Tetragonal MgVPI from first principles

This crystal was built from MgVPBr (P4/mmm; itself a randomly generated crystal) by replacing Br by I.

The geometry is from PBE (Quantum ESPRESSO, 40 Ry cutoff) under symmetry constraints. Single-point runs followed with r2SCAN (VASP). Values from the machine-learned potential PET-OMat-S follow a separate relaxation.

Computing times, on virtual CPUs of a shared server
Method | k-points | One run
PBE (Quantum ESPRESSO) | 10×10×10 | 3.6 min on 16 CPUs
r2SCAN (VASP) | 10×10×10 | not given
PET-OMat-S | n/a | under 1 s on 1 CPU
One run is the wall time to compute the 8-atom cell from scratch, at fixed geometry with those k-points, plus any analysis of its bands, orbitals and charges, which differs between methods.

A machine-learned potential finds that this structure, once disturbed, distorts and gains at least 200 meV per atom. The density of states is a broadened average over interpolated bands, and can be 20% or more from the value at the Fermi level itself. The orbitals' densities at the program's own Fermi level add up to more than the PBE density of states. Two such values in three are over 10% too low, and some by half. The formation energy's elemental references include the I2 molecule and orthorhombic P. Bulk MgVPI was computed with one antiparallel order, which can lower its symmetry. At its relaxed geometry under PBE, the parallel order ends about 40 meV per magnetic atom higher, and no other order was tried.

The crystal is tetragonal (P4/mmm). Its 8-atom cell in extended XYZ format, in Å:
8
Lattice="0 3.9469 5.512 0 -3.9469 5.512 3.9469 0 -5.512" pbc="T T T"
Mg 1.973 1.973 2.756
Mg 1.973 -1.973 2.756
P 0 0 2.756
P 0 0 8.268
V 0 0 0
V 0 0 5.512
I 1.973 1.973 0
I 1.973 -1.973 0

At 0 K, PET-OMat-S finds it unstable, with imaginary vibration at the zone centre (down to 73i cm⁻¹).

Method | Formation energy (eV/atom) | Volume per atom (Å³) | Bulk modulus (GPa) | Density of states within 0.4 eV of E_F (states/eV per atom)
PBE | −0.070 | 21.47 | n/a | 0.64
PET-OMat-S | −0.052 | 21.49 | 59 | n/a
r2SCAN | n/a | n/a | n/a | 0.41

It has no band gap in PBE, and the states at the Fermi level are mainly V d.